Relaxed structures from a DFT study of O at the (11-21)[1-100] symmetric tilt grain boundary in hcp Ru

They can include metastable forms and reference structures, such as a clean host or a free molecule. Learned potentials proposed many of the starting structures, and made any amorphous part.

A periodic cell (ORu160), relaxed in r2SCAN with the first 28 atoms held:
161
Lattice="9.3673 0 0 -4.6836 8.9433 0 0 0 25.8807" pbc="T T T"
Ru 2.342 2.517 0
Ru 7.025 2.517 0
Ru 0 6.989 0
Ru 4.684 6.989 0
Ru 1.033 0.376 0.723
Ru 5.717 0.376 0.723
Ru -1.309 4.848 0.723
Ru 3.375 4.848 0.723
Ru 0.158 2.822 1.337
Ru 4.842 2.822 1.337
Ru -2.184 7.294 1.337
Ru 2.5 7.294 1.337
Ru 3.35 0.806 1.944
Ru 8.034 0.806 1.944
Ru 1.008 5.278 1.944
Ru 5.692 5.278 1.944
Ru 1.333 0.806 23.937
Ru 6.017 0.806 23.937
Ru -1.008 5.278 23.937
Ru 3.675 5.278 23.937
Ru -0.158 2.822 24.543
Ru 4.526 2.822 24.543
Ru -2.5 7.294 24.543
Ru 2.184 7.294 24.543
Ru 3.65 0.376 25.157
Ru 8.334 0.376 25.157
Ru 1.309 4.848 25.157
Ru 5.992 4.848 25.157
Ru 2.495 3.221 2.599
Ru 7.179 3.22 2.602
Ru 0.154 7.691 2.6
Ru 4.837 7.692 2.599
Ru 0.973 1.19 3.24
Ru 5.656 1.189 3.24
Ru -1.369 5.66 3.24
Ru 3.314 5.662 3.24
Ru 0.187 3.639 3.876
Ru 4.87 3.639 3.876
Ru -2.154 8.111 3.874
Ru 2.529 8.112 3.877
Ru 3.309 1.606 4.523
Ru 7.993 1.605 4.528
Ru 0.966 6.077 4.528
Ru 5.65 6.077 4.526
Ru 2.525 4.045 5.174
Ru 7.208 4.042 5.174
Ru 0.183 8.515 5.174
Ru 4.866 8.517 5.173
Ru 0.968 2.01 5.817
Ru 5.654 2.008 5.816
Ru -1.372 6.479 5.816
Ru 3.312 6.482 5.817
Ru -2.16 8.915 6.436
Ru 0.178 4.445 6.456
Ru 4.864 4.445 6.451
Ru 2.525 8.915 6.452
Ru 3.312 2.408 7.083
Ru 7.995 2.407 7.093
Ru 0.967 6.884 7.09
Ru 5.653 6.879 7.082
Ru 0.189 0.373 7.741
Ru 4.871 0.373 7.729
Ru -2.159 4.846 7.732
Ru 2.518 4.85 7.722
Ru 0.965 2.824 8.378
Ru 5.652 2.81 8.377
Ru -1.374 7.28 8.371
Ru 3.306 7.276 8.38
Ru 2.537 0.774 9.007
Ru 7.218 0.777 9.032
Ru 0.181 5.239 9.045
Ru 4.871 5.249 9.023
Ru 3.32 3.249 9.639
Ru -1.383 3.22 9.682
Ru -3.724 7.685 9.668
Ru 0.974 7.687 9.678
Ru 0.142 1.198 10.278
Ru 4.848 1.186 10.301
Ru -2.192 5.682 10.287
Ru 2.496 5.66 10.323
Ru 0.984 3.617 10.988
Ru 5.679 3.628 10.958
Ru -1.317 8.057 10.964
Ru 3.351 8.08 10.971
Ru 2.593 1.593 11.405
Ru 7.167 1.587 11.6
Ru 4.803 6.008 11.6
Ru 0.167 6.057 11.621
Ru -3.705 8.38 12.135
Ru 3.333 4 12.215
Ru -1.372 4.123 12.175
Ru 1.015 8.509 12.192
O 1.412 1.197 12.879
Ru 4.719 1.926 12.92
Ru -2.315 6.42 12.932
Ru 2.39 6.405 12.903
Ru -0.265 2.097 13.067
Ru 1.308 4.139 13.693
Ru 5.961 4.124 13.654
Ru -0.981 8.56 13.705
Ru 3.592 8.606 13.66
Ru 6.834 1.693 14.335
Ru -0.164 6.154 14.313
Ru 4.544 6.185 14.279
Ru 2.269 1.714 14.479
Ru -1.027 3.707 14.923
Ru 3.696 3.739 14.918
Ru -3.329 8.158 14.917
Ru 1.335 8.177 14.903
Ru -0.176 1.28 15.589
Ru 4.524 1.275 15.58
Ru -2.495 5.749 15.56
Ru 2.19 5.75 15.564
Ru 1.359 3.329 16.237
Ru 6.046 3.315 16.217
Ru -0.982 7.776 16.215
Ru 3.714 7.78 16.202
Ru 4.495 5.33 16.842
Ru 6.845 0.846 16.853
Ru 2.137 0.857 16.881
Ru -0.192 5.348 16.857
Ru -0.969 2.891 17.505
Ru 3.715 2.891 17.508
Ru -3.308 7.354 17.493
Ru 1.381 7.357 17.497
Ru -2.529 4.91 18.147
Ru -0.186 0.433 18.157
Ru 4.498 0.435 18.153
Ru 2.157 4.915 18.152
Ru 1.367 2.469 18.806
Ru 6.054 2.465 18.792
Ru -0.972 6.941 18.799
Ru 3.714 6.939 18.791
Ru 2.159 0.021 19.438
Ru 6.842 0.026 19.433
Ru -0.184 4.497 19.431
Ru 4.502 4.498 19.427
Ru -0.972 2.057 20.065
Ru 3.711 2.058 20.063
Ru -3.313 6.527 20.062
Ru 1.37 6.53 20.062
Ru 2.156 4.086 20.707
Ru 6.84 4.084 20.704
Ru -0.185 8.557 20.709
Ru 4.499 8.555 20.707
Ru 1.374 1.64 21.357
Ru 6.057 1.64 21.355
Ru -0.967 6.111 21.354
Ru 3.716 6.112 21.352
Ru -0.19 3.666 22.004
Ru 4.493 3.666 22.003
Ru -2.532 8.137 22.007
Ru 2.152 8.138 22.004
Ru 3.71 1.21 22.642
Ru 8.394 1.211 22.641
Ru 1.369 5.683 22.641
Ru 6.052 5.681 22.641
Ru 2.184 3.234 23.282
Ru 6.867 3.233 23.281
Ru -0.158 7.704 23.282
Ru 4.526 7.704 23.281

A periodic cell (ORu160), relaxed in r2SCAN with the first 28 atoms held:
161
Lattice="9.3673 0 0 -4.6836 8.9433 0 0 0 25.8807" pbc="T T T"
Ru 2.342 2.517 0
Ru 7.025 2.517 0
Ru 0 6.989 0
Ru 4.684 6.989 0
Ru 1.033 0.376 0.723
Ru 5.717 0.376 0.723
Ru -1.309 4.848 0.723
Ru 3.375 4.848 0.723
Ru 0.158 2.822 1.337
Ru 4.842 2.822 1.337
Ru -2.184 7.294 1.337
Ru 2.5 7.294 1.337
Ru 3.35 0.806 1.944
Ru 8.034 0.806 1.944
Ru 1.008 5.278 1.944
Ru 5.692 5.278 1.944
Ru 1.333 0.806 23.937
Ru 6.017 0.806 23.937
Ru -1.008 5.278 23.937
Ru 3.675 5.278 23.937
Ru -0.158 2.822 24.543
Ru 4.526 2.822 24.543
Ru -2.5 7.294 24.543
Ru 2.184 7.294 24.543
Ru 3.65 0.376 25.157
Ru 8.334 0.376 25.157
Ru 1.309 4.848 25.157
Ru 5.992 4.848 25.157
Ru 2.499 3.229 2.603
Ru 7.183 3.23 2.602
Ru 0.158 7.701 2.601
Ru 4.842 7.7 2.603
Ru 0.976 1.204 3.241
Ru 5.659 1.204 3.241
Ru -1.366 5.674 3.242
Ru 3.317 5.674 3.242
Ru 0.193 3.656 3.875
Ru 4.876 3.657 3.879
Ru -2.151 8.13 3.878
Ru 2.533 8.13 3.878
Ru 3.314 1.629 4.53
Ru 8 1.626 4.527
Ru 0.972 6.1 4.527
Ru 5.658 6.095 4.529
Ru 2.535 4.071 5.182
Ru 7.219 4.067 5.181
Ru 0.192 8.545 5.174
Ru 4.877 8.538 5.166
Ru 0.975 2.042 5.822
Ru 5.659 2.041 5.822
Ru -1.363 6.51 5.818
Ru 3.32 6.517 5.819
Ru 2.533 0.012 6.456
Ru 7.216 0.017 6.451
Ru 0.192 4.484 6.459
Ru 4.871 4.475 6.46
Ru 3.322 2.446 7.101
Ru 8.008 2.446 7.101
Ru 0.987 6.924 7.081
Ru 5.665 6.916 7.089
Ru 0.21 0.418 7.735
Ru 4.876 0.411 7.733
Ru -2.145 4.883 7.733
Ru 2.544 4.89 7.736
Ru 0.979 2.884 8.388
Ru 5.667 2.857 8.389
Ru -1.374 7.323 8.382
Ru 3.33 7.322 8.373
Ru 2.539 0.827 9.023
Ru 7.232 0.825 9.041
Ru 0.179 5.344 8.986
Ru 4.88 5.283 9.042
Ru -1.345 3.293 9.668
Ru 3.325 3.267 9.709
Ru -3.691 7.715 9.67
Ru 0.993 7.756 9.678
Ru 0.118 1.101 10.228
Ru 4.878 1.237 10.297
Ru -2.176 5.704 10.321
Ru 2.581 5.774 10.302
Ru 1.02 3.979 10.902
Ru -1.306 8.114 10.942
Ru 5.696 3.663 10.991
Ru 3.352 8.122 11.004
Ru 7.2 1.685 11.577
O 0.926 2.203 11.597
Ru 4.853 6.11 11.613
Ru 2.71 1.462 11.655
Ru 0.125 6.188 11.657
Ru -1.271 4.111 12.249
Ru 3.405 4.108 12.236
Ru 1.086 8.59 12.24
Ru -3.667 8.52 12.26
Ru -2.293 6.43 12.907
Ru 2.35 6.424 12.935
Ru 4.713 1.97 12.972
Ru -0.201 1.936 13.188
Ru 1.31 4.091 13.686
Ru 5.98 4.109 13.657
Ru 3.607 8.523 13.697
Ru -1.046 8.577 13.652
Ru 2.149 1.625 14.293
Ru 6.852 1.63 14.311
Ru -0.184 6.11 14.301
Ru 4.492 6.101 14.307
Ru 3.661 3.643 14.902
Ru -1.022 3.658 14.938
Ru -3.36 8.119 14.896
Ru 1.305 8.128 14.902
Ru 2.175 5.692 15.548
Ru -0.172 1.221 15.61
Ru 4.488 1.229 15.585
Ru -2.511 5.708 15.562
Ru 1.356 3.268 16.214
Ru 6.037 3.26 16.201
Ru -0.994 7.729 16.202
Ru 3.694 7.724 16.221
Ru 2.141 0.806 16.842
Ru 6.814 0.8 16.849
Ru 4.479 5.275 16.843
Ru -0.205 5.285 16.853
Ru -0.984 2.838 17.509
Ru 3.7 2.837 17.501
Ru -3.325 7.31 17.495
Ru 1.363 7.31 17.494
Ru 4.484 0.395 18.146
Ru -2.541 4.87 18.139
Ru 2.145 4.869 18.143
Ru -0.203 0.39 18.168
Ru 1.359 2.429 18.79
Ru 6.044 2.431 18.786
Ru -0.984 6.902 18.79
Ru 3.7 6.896 18.791
Ru -0.193 4.464 19.427
Ru 4.492 4.461 19.424
Ru -2.535 8.934 19.424
Ru 2.149 8.934 19.426
Ru -0.982 2.028 20.066
Ru 3.703 2.026 20.06
Ru -3.321 6.498 20.057
Ru 1.361 6.499 20.058
Ru 2.148 4.058 20.702
Ru 6.831 4.059 20.703
Ru -0.194 8.53 20.704
Ru 4.49 8.528 20.706
Ru 1.368 1.618 21.353
Ru 6.051 1.617 21.351
Ru -0.974 6.089 21.351
Ru 3.709 6.087 21.352
Ru -0.193 3.65 22.002
Ru 4.49 3.648 22.001
Ru -2.536 8.119 22.002
Ru 2.148 8.12 22.002
Ru 3.706 1.197 22.639
Ru 8.39 1.197 22.64
Ru 1.365 5.669 22.639
Ru 6.048 5.669 22.639
Ru 2.183 3.225 23.279
Ru 6.866 3.225 23.279
Ru -0.159 7.696 23.278
Ru 4.525 7.696 23.278

A periodic cell (ORu159), relaxed in r2SCAN with the first 28 atoms held:
160
Lattice="9.3673 0 0 -4.6836 8.9433 0 0 0 25.8807" pbc="T T T"
Ru 2.342 2.517 0
Ru 7.025 2.517 0
Ru 0 6.989 0
Ru 4.684 6.989 0
Ru 1.033 0.376 0.723
Ru 5.717 0.376 0.723
Ru -1.309 4.848 0.723
Ru 3.375 4.848 0.723
Ru 0.158 2.822 1.337
Ru 4.842 2.822 1.337
Ru -2.184 7.294 1.337
Ru 2.5 7.294 1.337
Ru 3.35 0.806 1.944
Ru 8.034 0.806 1.944
Ru 1.008 5.278 1.944
Ru 5.692 5.278 1.944
Ru 1.333 0.806 23.937
Ru 6.017 0.806 23.937
Ru -1.008 5.278 23.937
Ru 3.675 5.278 23.937
Ru -0.158 2.822 24.543
Ru 4.526 2.822 24.543
Ru -2.5 7.294 24.543
Ru 2.184 7.294 24.543
Ru 3.65 0.376 25.157
Ru 8.334 0.376 25.157
Ru 1.309 4.848 25.157
Ru 5.992 4.848 25.157
Ru 2.491 3.219 2.608
Ru 7.175 3.22 2.609
Ru 0.149 7.691 2.608
Ru 4.833 7.691 2.608
Ru 0.966 1.19 3.251
Ru 5.648 1.19 3.252
Ru -1.377 5.66 3.251
Ru 3.307 5.661 3.25
Ru 0.178 3.639 3.886
Ru 4.862 3.64 3.885
Ru -2.162 8.11 3.886
Ru 2.521 8.111 3.887
Ru 3.297 1.604 4.542
Ru 7.983 1.604 4.539
Ru 0.955 6.076 4.542
Ru 5.641 6.077 4.54
Ru 2.512 4.045 5.19
Ru 7.2 4.038 5.188
Ru 0.173 8.511 5.19
Ru 4.855 8.517 5.19
Ru 0.952 2.007 5.833
Ru 5.637 2.01 5.827
Ru -1.388 6.482 5.837
Ru 3.296 6.482 5.836
Ru 0.165 4.448 6.474
Ru 4.847 4.447 6.469
Ru -2.177 8.914 6.475
Ru 2.508 8.918 6.475
Ru 3.293 2.404 7.104
Ru 7.973 2.412 7.135
Ru 0.953 6.879 7.112
Ru 5.634 6.883 7.106
Ru 4.851 0.374 7.748
Ru 0.17 0.366 7.758
Ru 2.504 4.843 7.755
Ru -2.183 4.852 7.763
Ru 0.947 2.807 8.394
Ru 5.626 2.805 8.395
Ru -1.398 7.276 8.414
Ru 3.285 7.287 8.409
Ru 0.164 5.228 9.049
Ru 4.851 5.257 9.044
Ru 2.507 0.776 9.057
Ru 7.178 0.766 9.057
Ru -1.401 3.195 9.666
Ru 3.292 3.237 9.71
Ru -3.729 7.697 9.7
Ru 0.936 7.665 9.717
Ru 0.14 1.224 10.322
Ru 4.822 1.183 10.313
Ru -2.227 5.637 10.319
Ru 2.472 5.681 10.348
Ru 5.593 3.585 10.935
Ru 0.991 3.6 10.978
Ru -1.35 8.11 11.002
Ru 3.331 8.119 11.006
Ru 2.49 1.595 11.627
Ru 4.812 6.072 11.612
Ru 7.161 1.627 11.671
Ru 0.159 5.987 11.669
O -1.538 4.957 12.05
Ru 3.322 4.051 12.21
Ru 0.993 8.517 12.192
Ru -3.684 8.566 12.224
Ru 4.731 1.947 12.904
Ru -0.033 2.015 12.893
Ru 2.358 6.426 12.943
Ru -2.378 6.493 13.002
Ru 6.075 4.096 13.547
Ru 1.317 4.13 13.676
Ru -1.032 8.606 13.666
Ru 3.649 8.584 13.668
Ru 2.185 1.698 14.283
Ru 6.917 1.719 14.287
Ru -0.115 6.182 14.317
Ru 4.59 6.155 14.265
Ru 3.758 3.705 14.842
Ru -0.959 3.708 14.905
Ru -3.344 8.189 14.91
Ru 1.356 8.191 14.89
Ru -0.133 1.284 15.537
Ru 4.543 1.277 15.54
Ru -2.465 5.745 15.539
Ru 2.212 5.744 15.548
Ru 1.401 3.305 16.192
Ru 6.07 3.308 16.18
Ru -0.964 7.791 16.2
Ru 3.73 7.777 16.183
Ru 2.174 0.864 16.832
Ru 6.855 0.853 16.829
Ru -0.159 5.335 16.833
Ru 4.521 5.325 16.821
Ru -0.943 2.891 17.454
Ru 3.742 2.887 17.47
Ru -3.29 7.352 17.477
Ru 1.394 7.353 17.477
Ru -0.171 0.44 18.126
Ru 4.516 0.439 18.128
Ru -2.507 4.908 18.128
Ru 2.179 4.908 18.13
Ru 1.389 2.467 18.775
Ru 6.075 2.468 18.764
Ru -0.955 6.937 18.776
Ru 3.729 6.937 18.773
Ru 2.172 0.022 19.412
Ru 6.857 0.025 19.409
Ru -0.17 4.493 19.413
Ru 4.518 4.496 19.409
Ru -0.958 2.056 20.047
Ru 3.727 2.057 20.043
Ru -3.299 6.527 20.046
Ru 1.384 6.528 20.046
Ru 2.168 4.085 20.692
Ru 6.851 4.082 20.689
Ru -0.175 8.556 20.692
Ru 4.509 8.555 20.689
Ru 1.384 1.639 21.337
Ru 6.068 1.64 21.339
Ru -0.959 6.11 21.342
Ru 3.727 6.11 21.339
Ru -0.182 3.666 21.994
Ru 4.501 3.664 21.993
Ru -2.525 8.137 21.994
Ru 2.159 8.137 21.994
Ru 3.718 1.211 22.631
Ru 8.401 1.211 22.63
Ru 1.376 5.682 22.632
Ru 6.059 5.681 22.632
Ru 2.188 3.232 23.273
Ru 6.871 3.232 23.273
Ru -0.154 7.704 23.273
Ru 4.529 7.704 23.273

A periodic cell (ORu160), relaxed in r2SCAN with the first 28 atoms held:
161
Lattice="9.3673 0 0 -4.6836 8.9433 0 0 0 25.8807" pbc="T T T"
Ru 2.342 2.517 0
Ru 7.025 2.517 0
Ru 0 6.989 0
Ru 4.684 6.989 0
Ru 1.033 0.376 0.723
Ru 5.717 0.376 0.723
Ru -1.309 4.848 0.723
Ru 3.375 4.848 0.723
Ru 0.158 2.822 1.337
Ru 4.842 2.822 1.337
Ru -2.184 7.294 1.337
Ru 2.5 7.294 1.337
Ru 3.35 0.806 1.944
Ru 8.034 0.806 1.944
Ru 1.008 5.278 1.944
Ru 5.692 5.278 1.944
Ru 1.333 0.806 23.937
Ru 6.017 0.806 23.937
Ru -1.008 5.278 23.937
Ru 3.675 5.278 23.937
Ru -0.158 2.822 24.543
Ru 4.526 2.822 24.543
Ru -2.5 7.294 24.543
Ru 2.184 7.294 24.543
Ru 3.65 0.376 25.157
Ru 8.334 0.376 25.157
Ru 1.309 4.848 25.157
Ru 5.992 4.848 25.157
Ru 2.499 3.237 2.601
Ru 7.182 3.235 2.603
Ru 0.156 7.708 2.602
Ru 4.84 7.708 2.601
Ru 0.973 1.213 3.243
Ru 5.656 1.212 3.242
Ru -1.369 5.685 3.242
Ru 3.314 5.685 3.242
Ru 0.189 3.672 3.877
Ru 4.873 3.672 3.88
Ru -2.151 8.139 3.871
Ru 2.533 8.143 3.879
Ru 3.31 1.645 4.526
Ru 7.995 1.639 4.53
Ru 0.968 6.12 4.529
Ru 5.655 6.117 4.527
Ru 2.529 4.094 5.175
Ru 7.214 4.09 5.174
Ru 0.187 8.563 5.181
Ru 4.872 8.558 5.179
Ru 0.971 2.066 5.809
Ru 5.657 2.068 5.822
Ru -1.373 6.538 5.828
Ru 3.314 6.537 5.825
Ru 2.531 0.035 6.458
Ru 7.206 0.028 6.459
Ru 0.184 4.509 6.451
Ru 4.871 4.518 6.45
Ru 3.325 2.488 7.075
Ru 7.997 2.467 7.09
Ru 0.98 6.947 7.092
Ru 5.659 6.945 7.099
Ru 0.191 0.442 7.738
Ru 4.882 0.438 7.737
Ru -2.146 4.914 7.743
Ru 2.531 4.91 7.744
Ru 0.95 2.901 8.377
Ru 5.667 2.896 8.368
Ru -1.376 7.354 8.398
Ru 3.312 7.36 8.408
Ru 2.464 0.925 8.908
Ru 7.215 0.851 9.045
Ru 4.88 5.332 9.043
Ru 0.18 5.352 9.004
Ru -1.338 3.305 9.68
Ru 3.324 3.35 9.7
Ru -3.685 7.772 9.671
Ru 0.984 7.765 9.704
Ru 0.175 1.259 10.332
Ru 4.987 1.373 10.292
Ru -2.193 5.673 10.297
Ru 2.505 5.737 10.353
O 3.219 0.718 10.69
Ru 0.929 3.735 10.898
Ru 5.702 3.715 11.001
Ru 3.333 8.187 10.992
Ru -1.343 7.805 11.168
Ru 7.165 1.685 11.615
Ru 0.258 6.038 11.637
Ru 4.842 6.228 11.563
Ru 2.293 1.965 11.85
Ru 1.057 8.568 12.246
Ru -1.303 4.108 12.258
Ru -3.598 8.61 12.275
Ru 3.584 4.22 12.358
Ru -0.052 1.92 12.977
Ru 4.672 1.927 12.951
Ru 2.318 6.43 12.999
Ru -2.468 6.383 13.053
Ru 1.342 4.005 13.62
Ru 5.973 4.014 13.681
Ru -1.033 8.489 13.698
Ru 3.671 8.518 13.688
Ru 2.17 1.571 14.334
Ru 6.838 1.564 14.299
Ru -0.166 6.039 14.265
Ru 4.532 6.039 14.277
Ru -0.989 3.6 14.907
Ru 3.663 3.609 14.912
Ru -3.361 8.075 14.94
Ru 1.325 8.068 14.918
Ru -0.171 1.183 15.582
Ru 4.517 1.182 15.569
Ru -2.508 5.649 15.57
Ru 2.153 5.651 15.564
Ru 1.359 3.21 16.205
Ru 6.057 3.211 16.21
Ru -0.98 7.68 16.209
Ru 3.702 7.676 16.201
Ru -0.192 5.237 16.843
Ru 4.486 5.229 16.845
Ru 2.147 0.764 16.872
Ru 6.831 0.767 16.851
Ru -0.976 2.803 17.496
Ru 3.711 2.797 17.507
Ru -3.317 7.268 17.501
Ru 1.368 7.27 17.495
Ru 4.494 0.359 18.144
Ru 9.176 0.362 18.144
Ru 2.153 4.833 18.144
Ru 6.834 4.832 18.153
Ru 1.366 2.401 18.788
Ru 6.049 2.396 18.787
Ru -0.977 6.87 18.789
Ru 3.708 6.87 18.787
Ru -0.187 4.436 19.421
Ru 4.498 4.436 19.423
Ru -2.53 8.905 19.43
Ru 2.155 8.906 19.424
Ru -0.974 2.002 20.06
Ru 3.709 2.001 20.06
Ru -3.317 6.474 20.062
Ru 1.367 6.473 20.059
Ru 2.154 4.038 20.703
Ru 6.837 4.037 20.702
Ru -0.188 8.507 20.705
Ru 4.495 8.508 20.705
Ru 1.371 1.6 21.353
Ru 6.056 1.599 21.352
Ru -0.97 6.072 21.351
Ru 3.713 6.071 21.351
Ru -0.19 3.634 22.001
Ru 4.494 3.634 22.003
Ru -2.532 8.107 22.001
Ru 2.152 8.106 22.002
Ru 3.709 1.187 22.638
Ru 8.392 1.187 22.638
Ru 1.366 5.658 22.638
Ru 6.05 5.658 22.638
Ru 2.186 3.217 23.278
Ru 6.869 3.217 23.278
Ru -0.156 7.689 23.278
Ru 4.527 7.689 23.278

A periodic cell (ORu160), relaxed in r2SCAN with the first 28 atoms held:
161
Lattice="9.3673 0 0 -4.6836 8.9433 0 0 0 25.8807" pbc="T T T"
Ru 2.342 2.517 0
Ru 7.025 2.517 0
Ru 0 6.989 0
Ru 4.684 6.989 0
Ru 1.033 0.376 0.723
Ru 5.717 0.376 0.723
Ru -1.309 4.848 0.723
Ru 3.375 4.848 0.723
Ru 0.158 2.822 1.337
Ru 4.842 2.822 1.337
Ru -2.184 7.294 1.337
Ru 2.5 7.294 1.337
Ru 3.35 0.806 1.944
Ru 8.034 0.806 1.944
Ru 1.008 5.278 1.944
Ru 5.692 5.278 1.944
Ru 1.333 0.806 23.937
Ru 6.017 0.806 23.937
Ru -1.008 5.278 23.937
Ru 3.675 5.278 23.937
Ru -0.158 2.822 24.543
Ru 4.526 2.822 24.543
Ru -2.5 7.294 24.543
Ru 2.184 7.294 24.543
Ru 3.65 0.376 25.157
Ru 8.334 0.376 25.157
Ru 1.309 4.848 25.157
Ru 5.992 4.848 25.157
Ru 2.492 3.226 2.6
Ru 7.176 3.225 2.601
Ru 0.151 7.697 2.6
Ru 4.833 7.697 2.6
Ru 0.966 1.198 3.241
Ru 5.65 1.198 3.242
Ru -1.376 5.669 3.241
Ru 3.307 5.669 3.241
Ru 0.18 3.651 3.876
Ru 4.864 3.65 3.877
Ru -2.162 8.122 3.875
Ru 2.521 8.122 3.876
Ru 3.299 1.619 4.526
Ru 7.982 1.62 4.529
Ru 0.956 6.092 4.529
Ru 5.641 6.09 4.526
Ru 2.514 4.061 5.175
Ru 7.197 4.059 5.177
Ru 0.17 8.532 5.176
Ru 4.855 8.533 5.172
Ru 0.956 2.028 5.819
Ru 5.639 2.028 5.821
Ru -1.386 6.499 5.817
Ru 3.297 6.501 5.817
Ru -2.177 8.936 6.449
Ru 0.165 4.469 6.454
Ru 4.85 4.466 6.452
Ru 2.505 8.937 6.455
Ru 3.295 2.433 7.087
Ru 7.979 2.431 7.09
Ru 0.946 6.904 7.092
Ru 5.633 6.902 7.079
Ru 0.166 0.4 7.728
Ru 4.845 0.401 7.732
Ru -2.175 4.871 7.733
Ru 2.506 4.87 7.729
Ru 0.947 2.847 8.379
Ru 5.633 2.84 8.385
Ru -1.402 7.318 8.39
Ru 3.282 7.307 8.377
Ru 2.508 0.827 9.024
Ru 7.181 0.809 9.028
Ru 0.158 5.279 9.04
Ru 4.856 5.29 9.024
Ru 3.312 3.278 9.645
Ru -3.743 7.716 9.649
Ru -1.396 3.26 9.675
Ru 0.934 7.725 9.676
Ru 0.108 1.24 10.285
Ru 4.827 1.226 10.318
Ru -2.209 5.694 10.321
Ru 2.474 5.693 10.309
Ru -1.358 8.097 10.936
Ru 3.284 8.106 10.938
Ru 5.677 3.645 10.98
Ru 0.98 3.667 10.969
Ru 2.452 1.678 11.498
Ru 7.165 1.628 11.594
Ru 0.132 6.103 11.611
Ru 4.797 6.082 11.572
Ru -3.82 8.455 12.087
Ru -1.328 4.076 12.207
Ru 3.357 4.067 12.2
Ru 1.053 8.543 12.224
Ru -0.032 1.965 12.941
Ru 4.728 1.958 12.926
Ru -2.338 6.414 12.936
Ru 2.349 6.398 12.937
O 2.311 0.418 12.977
Ru 1.313 4.087 13.678
Ru 6.002 4.089 13.672
Ru 3.619 8.563 13.652
Ru -0.869 8.467 13.778
Ru 6.88 1.645 14.293
Ru -0.117 6.102 14.313
Ru 4.551 6.124 14.273
Ru 2.224 1.723 14.397
Ru -0.997 3.658 14.901
Ru 3.707 3.688 14.913
Ru -3.324 8.112 14.949
Ru 1.4 8.119 14.944
Ru -0.145 1.239 15.565
Ru 4.574 1.252 15.593
Ru -2.474 5.707 15.559
Ru 2.209 5.707 15.573
Ru 1.365 3.298 16.244
Ru 6.076 3.276 16.208
Ru -0.943 7.734 16.231
Ru 3.749 7.741 16.204
Ru 4.524 5.293 16.841
Ru 2.173 0.842 16.859
Ru 6.868 0.822 16.852
Ru -0.176 5.304 16.855
Ru -0.952 2.853 17.496
Ru 3.735 2.86 17.501
Ru -3.284 7.332 17.488
Ru 1.4 7.32 17.502
Ru -0.163 0.413 18.149
Ru -2.51 4.883 18.148
Ru 4.517 0.412 18.153
Ru 2.176 4.883 18.153
Ru 1.387 2.446 18.796
Ru 6.07 2.443 18.791
Ru -0.951 6.914 18.8
Ru 3.737 6.916 18.789
Ru 2.175 0.001 19.431
Ru 6.86 0.002 19.426
Ru -0.168 4.475 19.429
Ru 4.517 4.477 19.427
Ru -0.958 2.037 20.06
Ru 3.725 2.038 20.062
Ru -3.3 6.509 20.063
Ru 1.384 6.511 20.064
Ru 2.168 4.069 20.706
Ru 6.852 4.067 20.704
Ru -0.174 8.541 20.709
Ru 4.511 8.539 20.705
Ru 1.384 1.625 21.354
Ru 6.067 1.626 21.351
Ru -0.958 6.096 21.354
Ru 3.726 6.099 21.352
Ru -0.181 3.654 22.004
Ru 4.501 3.655 22.003
Ru -2.523 8.126 22.006
Ru 2.161 8.126 22.003
Ru 3.716 1.202 22.64
Ru 8.399 1.202 22.639
Ru 1.375 5.674 22.641
Ru 6.058 5.674 22.64
Ru 2.189 3.228 23.281
Ru 6.872 3.227 23.28
Ru -0.152 7.699 23.281
Ru 4.53 7.699 23.28
